Relaxed crystal structures

Dy2Sn2O7 (Fd-3m), relaxed in r2SCAN:
{"group": "Fd-3m", "origin": 2, "cell": {"a": 10.385}, "sites": [["Dy", "16c", 0, 0, 0], ["Sn", "16d", 0.5, 0.5, 0.5], ["O", "8a", 0.125, 0.125, 0.125], ["O", "48f", 0.4119, 0.125, 0.125]]}

Dy2HfO5 (Cmcm), relaxed in r2SCAN:
{"group": "Cmcm", "cell": {"a": 4.085, "b": 11.188, "c": 10.829}, "sites": [["Dy", "8f", 0, 0.1396, 0.0661], ["Hf", "4c", 0, 0.8232, 0.25], ["O", "4c", 0, 0.2651, 0.25], ["O", "8f", 0, 0.0487, 0.6189], ["O", "8f", 0, 0.2904, 0.5873]]}

Dy2HfO5 (C2/c), relaxed in r2SCAN:
{"group": "C2/c", "cell": {"a": 11.516, "b": 5.377, "c": 7.457, "beta": 110.6}, "sites": [["Hf", "4a", 0, 0, 0], ["Dy", "8f", 0.1684, 0.4631, 0.3213], ["O", "4e", 0, 0.1809, 0.25], ["O", "8f", 0.1285, 0.2656, 0.0141], ["O", "8f", 0.1577, 0.7646, 0.1124]]}

Dy2HfO5 (P-1), relaxed in r2SCAN:
{"group": "P-1", "cell": {"a": 6.396, "b": 8.328, "c": 9.073, "alpha": 112.77, "beta": 90.39, "gamma": 75.89}, "sites": [["Dy", "2i", 0.2208, 0.1048, 0.0502], ["Dy", "2i", 0.6559, 0.3763, 0.1062], ["Hf", "2i", 0.029, 0.6317, 0.2038], ["Dy", "2i", 0.4074, 0.8813, 0.3001], ["Hf", "2i", 0.8656, 0.1671, 0.3721], ["Dy", "2i", 0.3131, 0.3693, 0.4867], ["O", "2i", 0.6537, 0.4087, 0.861], ["O", "2i", 0.9862, 0.6396, 0.9635], ["O", "2i", 0.4834, 0.8554, 0.0481], ["O", "2i", 0.8699, 0.1147, 0.1351], ["O", "2i", 0.714, 0.6574, 0.2759], ["O", "2i", 0.0313, 0.8943, 0.3168], ["O", "2i", 0.6009, 0.1085, 0.4465], ["O", "2i", 0.9085, 0.3954, 0.5756], ["O", "2i", 0.3941, 0.6238, 0.6476], ["O", "2i", 0.8027, 0.8451, 0.6921]]}

CsDyO2 (P63/mmc), relaxed in r2SCAN:
{"group": "P6_3/mmc", "cell": {"a": 3.53, "c": 13.653}, "sites": [["Cs", "2c", "1/3", "2/3", 0.25], ["Dy", "2a", 0, 0, 0], ["O", "4f", "1/3", "2/3", 0.5822]]}

DyAsO4 (I41/amd), relaxed in r2SCAN:
{"group": "I4_1/amd", "origin": 2, "cell": {"a": 7.058, "c": 6.285}, "sites": [["Dy", "4a", 0, 0.75, 0.125], ["As", "4b", 0, 0.25, 0.375], ["O", "16h", 0, 0.0684, 0.2005]]}

Dy3GaO6 (Cmc21), relaxed in HSE06:
{"group": "Cmc2_1", "cell": {"a": 8.832, "b": 11.076, "c": 5.398}, "sites": [["Dy", "4a", 0, 0.1021, 0], ["Dy", "8b", 0.1933, 0.3946, 0.047], ["Ga", "4a", 0, 0.3068, 0.5787], ["O", "4a", 0, 0.2848, 0.2421], ["O", "4a", 0, 0.4605, 0.7202], ["O", "8b", 0.1603, 0.0161, 0.2744], ["O", "8b", 0.1575, 0.2362, 0.7563]]}
